Relaxed surfaces of HfWO4 (Cmmm)

Miller indices refer to the conventional cell with roughly a = 6.8 Å, b = 6.9 Å, c = 3.3 Å. A slab's termination, or an adsorbate's site, needn't be the most stable one. Unless it was free, the lattice is the bulk crystal's, which may come from another functional.

A (010) slab (6 Hf, 24 O and 6 W atoms, net moment 2 μB), relaxed in r2SCAN+U with the first 12 atoms held:
36
Lattice="6.4219 0 0 0 6.7066 0 0 0 24.441" pbc="T T F"
O 0 3.353 9.643
O 3.211 3.353 9.643
Hf 0 0 10.968
Hf 3.211 0 10.968
O 1.605 1.338 10.968
O 4.816 1.338 10.968
W 1.605 3.353 10.968
W 4.816 3.353 10.968
O 1.605 5.368 10.968
O 4.816 5.368 10.968
O 0 3.353 12.293
O 3.211 3.353 12.293
O 6.367 0.001 6.351
O 3.05 6.704 6.355
W 1.547 0 7.359
O 1.547 2.07 7.386
O 4.761 2.058 7.446
O 1.545 4.636 7.387
O 4.763 4.648 7.446
W 4.78 0 7.562
Hf 3.16 3.354 7.751
Hf 6.375 3.351 7.753
O 0.117 0.003 8.835
O 3.176 0 8.821
O 0.118 0.001 13.1
O 3.176 6.706 13.115
Hf 3.161 3.353 14.185
Hf 6.377 3.351 14.183
W 4.782 6.705 14.374
O 4.763 2.057 14.489
O 4.764 4.647 14.489
O 1.548 2.069 14.55
O 1.547 4.635 14.55
W 1.55 6.705 14.577
O 6.369 0 15.583
O 3.052 6.704 15.582

A (010) slab with H2O added as an adsorbate (2 H, 6 Hf, 25 O and 6 W atoms, net moment 2 μB), relaxed in r2SCAN+U with the first 12 atoms held:
39
Lattice="6.4219 0 0 0 6.7066 0 0 0 24.441" pbc="T T F"
O 6.367 0.001 6.354
O 3.05 6.704 6.358
W 1.547 0 7.362
O 1.547 2.07 7.389
O 4.761 2.058 7.449
O 1.545 4.636 7.39
O 4.763 4.648 7.45
W 4.78 0 7.565
Hf 3.16 3.354 7.754
Hf 6.375 3.351 7.756
O 0.117 0.003 8.838
O 3.176 0 8.825
O 3.192 3.316 9.632
O 6.407 3.349 9.644
Hf 3.213 0.008 10.984
O 1.605 1.284 11.029
O 4.841 1.278 11.031
W 1.612 3.351 11.031
W 4.778 3.352 11.034
O 1.643 5.413 10.979
O 4.82 5.422 10.98
Hf 0.026 6.685 10.977
O 6.41 3.428 12.367
O 3.186 3.352 12.454
O 0.113 6.614 13.145
O 3.17 6.671 13.169
Hf 6.373 3.396 14.246
Hf 3.166 3.298 14.384
W 4.768 6.693 14.391
O 1.476 2.038 14.529
O 4.838 2.02 14.467
O 4.739 4.642 14.609
W 1.523 6.692 14.605
O 1.577 4.626 14.7
O 6.376 6.683 15.63
O 3.045 0.117 15.654
H 3.23 1.639 16.52
O 3.281 2.622 16.643
H 2.551 2.855 17.225

A (010) slab with H2O added as an adsorbate (2 H, 6 Hf, 25 O and 6 W atoms, net moment 2 μB), relaxed in r2SCAN+U with the first 12 atoms held:
39
Lattice="6.4219 0 0 0 6.7066 0 0 0 24.441" pbc="T T F"
O 6.367 0.001 6.354
O 3.05 6.704 6.358
W 1.547 0 7.362
O 1.547 2.07 7.389
O 4.761 2.058 7.449
O 1.545 4.636 7.39
O 4.763 4.648 7.45
W 4.78 0 7.565
Hf 3.16 3.354 7.754
Hf 6.375 3.351 7.756
O 0.117 0.003 8.838
O 3.176 0 8.825
O 6.409 3.312 9.635
O 3.187 3.357 9.641
Hf 0.028 0.009 10.978
O 1.637 1.283 11.031
O 4.817 1.276 11.03
W 1.568 3.35 11.034
W 4.821 3.351 11.032
O 1.613 5.413 10.976
O 4.854 5.42 10.98
Hf 3.216 6.681 10.976
O 6.405 3.341 12.45
O 3.19 3.433 12.37
O 3.179 6.602 13.154
O 0.129 6.669 13.16
Hf 3.158 3.394 14.248
Hf 6.369 3.286 14.384
W 4.76 6.683 14.408
O 1.629 2.031 14.507
O 4.689 2.019 14.458
O 4.789 4.642 14.618
W 1.549 6.691 14.585
O 1.508 4.619 14.694
O 3.035 6.683 15.626
O 6.352 0.127 15.667
H 6.253 1.586 16.471
O 6.241 2.582 16.614
H 0.547 2.784 17.209

A (010) slab with H2O added as an adsorbate (2 H, 6 Hf, 25 O and 6 W atoms), relaxed in r2SCAN+U with the first 12 atoms held:
39
Lattice="6.4219 0 0 0 6.7066 0 0 0 24.441" pbc="T T F"
O 6.367 0.001 6.354
O 3.05 6.704 6.358
W 1.547 0 7.362
O 1.547 2.07 7.389
O 4.761 2.058 7.449
O 1.545 4.636 7.39
O 4.763 4.648 7.45
W 4.78 0 7.565
Hf 3.16 3.354 7.754
Hf 6.375 3.351 7.756
O 0.117 0.003 8.838
O 3.176 0 8.825
O 0.027 3.314 9.634
O 3.141 3.359 9.662
O 1.615 5.357 10.936
O 4.879 5.426 10.913
Hf 0.022 0.018 11.008
O 4.842 1.283 10.954
O 1.655 1.351 10.969
W 4.855 3.357 11.021
Hf 3.259 6.684 10.996
W 1.542 3.357 11.076
O 3.2 3.44 12.296
O 0.089 3.347 12.383
O 3.241 6.612 13.023
O 0.056 0.003 13.115
Hf 3.254 3.45 14.198
W 1.686 0.033 14.43
W 4.817 0.032 14.417
O 1.737 2.064 14.409
O 4.783 2.067 14.382
O 1.621 4.678 14.539
O 4.894 4.683 14.484
Hf 0.043 3.317 14.588
O 3.262 6.693 15.578
O 0.034 0.171 15.758
H 0.026 0.927 16.366
O 6.416 3.008 16.536
H 0.238 3.471 17.335

A (010) slab (6 Hf, 24 O and 6 W atoms), relaxed in r2SCAN+U with the first 12 atoms held:
36
Lattice="6.4219 0 0 0 6.7066 0 0 0 24.441" pbc="T T F"
O 6.367 0.001 6.354
O 3.05 6.704 6.358
W 1.547 0 7.362
O 1.547 2.07 7.389
O 4.761 2.058 7.449
O 1.545 4.636 7.39
O 4.763 4.648 7.45
W 4.78 0 7.565
Hf 3.16 3.354 7.754
Hf 6.375 3.351 7.756
O 0.117 0.003 8.838
O 3.176 0 8.825
O 0.035 3.237 9.635
O 3.145 3.375 9.661
O 1.56 5.354 10.907
O 4.902 5.427 10.884
Hf 0.008 0.062 11.013
O 4.777 1.282 10.985
O 1.695 1.356 10.996
W 4.847 3.36 11.018
Hf 3.25 6.628 11.027
W 1.575 3.362 11.052
O 3.198 3.619 12.25
O 0.087 3.321 12.392
O 0.059 0.093 13.064
O 3.227 6.413 13.079
Hf 3.253 3.98 14.159
O 4.596 2.356 14.321
W 4.855 0.326 14.441
O 1.933 2.369 14.39
Hf 0.052 3.271 14.42
W 1.65 0.325 14.469
O 1.462 4.878 14.643
O 5.056 4.875 14.615
O 0.044 1.208 15.352
O 3.268 0.066 15.543

A (010) slab with NH3 added as an adsorbate (3 H, 6 Hf, 1 N, 24 O and 6 W atoms), relaxed in r2SCAN+U with the first 12 atoms held:
40
Lattice="6.4219 0 0 0 6.7066 0 0 0 24.441" pbc="T T F"
O 6.367 0.001 6.354
O 3.05 6.704 6.358
W 1.547 0 7.362
O 1.547 2.07 7.389
O 4.761 2.058 7.449
O 1.545 4.636 7.39
O 4.763 4.648 7.45
W 4.78 0 7.565
Hf 3.16 3.354 7.754
Hf 6.375 3.351 7.756
O 0.117 0.003 8.838
O 3.176 0 8.825
O 3.171 3.319 9.633
O 0.054 3.373 9.663
O 4.806 1.285 10.946
O 1.62 5.357 10.948
O 4.772 5.429 10.93
Hf 3.201 0.021 11.015
O 1.57 1.351 10.956
W 4.77 3.357 11.017
Hf 6.388 6.689 10.999
W 1.659 3.356 11.07
O 0.006 3.442 12.293
O 3.118 3.312 12.378
O 6.408 6.637 13.031
O 3.158 0.043 13.115
Hf 6.382 3.53 14.193
W 4.812 0.082 14.422
O 4.887 2.119 14.439
W 1.53 0.086 14.452
O 1.453 2.124 14.468
O 1.61 4.715 14.541
O 4.716 4.725 14.474
Hf 3.169 3.345 14.578
O 6.371 6.653 15.577
O 3.172 0.271 15.736
H 3.19 1.116 16.267
N 3.232 2.913 16.637
H 4.079 3.02 17.184
H 2.461 3.107 17.266

A (010) slab with NH3 added as an adsorbate (3 H, 6 Hf, 1 N, 24 O and 6 W atoms, net moment 2 μB), relaxed in r2SCAN+U with the first 12 atoms held:
40
Lattice="6.4219 0 0 0 6.7066 0 0 0 24.441" pbc="T T F"
O 6.367 0.001 6.354
O 3.05 6.704 6.358
W 1.547 0 7.362
O 1.547 2.07 7.389
O 4.761 2.058 7.449
O 1.545 4.636 7.39
O 4.763 4.648 7.45
W 4.78 0 7.565
Hf 3.16 3.354 7.754
Hf 6.375 3.351 7.756
O 0.117 0.003 8.838
O 3.176 0 8.825
O 6.41 3.325 9.634
O 3.185 3.358 9.641
Hf 0.029 0.012 10.984
O 1.64 1.287 11.02
O 4.823 1.279 11.018
W 1.565 3.353 11.032
W 4.822 3.353 11.026
O 1.613 5.416 10.993
O 4.849 5.424 10.994
Hf 3.216 6.689 10.98
O 6.401 3.347 12.445
O 3.192 3.404 12.362
O 0.129 6.701 13.162
O 3.181 6.651 13.163
Hf 3.156 3.395 14.238
W 4.767 0.002 14.417
Hf 6.371 3.332 14.383
O 4.701 2.046 14.519
W 1.545 0.006 14.604
O 1.602 2.063 14.571
O 4.766 4.662 14.611
O 1.536 4.647 14.66
O 3.036 0.006 15.644
O 6.362 0.082 15.665
H 6.278 1.83 16.738
N 6.308 2.855 16.752
H 0.707 3.142 17.271
H 5.497 3.194 17.256

A (010) slab with NH3 added as an adsorbate (3 H, 6 Hf, 1 N, 24 O and 6 W atoms, net moment 2 μB), relaxed in r2SCAN+U with the first 12 atoms held:
40
Lattice="6.4219 0 0 0 6.7066 0 0 0 24.441" pbc="T T F"
O 6.367 0.001 6.354
O 3.05 6.704 6.358
W 1.547 0 7.362
O 1.547 2.07 7.389
O 4.761 2.058 7.449
O 1.545 4.636 7.39
O 4.763 4.648 7.45
W 4.78 0 7.565
Hf 3.16 3.354 7.754
Hf 6.375 3.351 7.756
O 0.117 0.003 8.838
O 3.176 0 8.825
O 3.19 3.33 9.631
O 6.409 3.355 9.644
Hf 3.215 0.008 10.989
O 1.615 1.287 11.02
O 4.843 1.28 11.018
W 1.615 3.352 11.029
W 4.775 3.352 11.029
O 1.636 5.416 10.994
O 4.823 5.423 10.994
Hf 0.027 6.692 10.976
O 6.408 3.397 12.358
O 3.19 3.348 12.452
O 0.114 6.655 13.153
O 3.178 6.697 13.171
Hf 6.366 3.388 14.234
W 4.765 -0.001 14.407
Hf 3.152 3.333 14.389
O 4.812 2.043 14.522
W 1.517 0.002 14.617
O 1.484 2.059 14.588
O 4.756 4.657 14.609
O 1.543 4.644 14.669
O 6.364 0.003 15.656
O 3.031 0.067 15.65
H 3.165 1.861 16.781
N 3.194 2.883 16.765
H 2.391 3.231 17.276
H 4.023 3.185 17.262
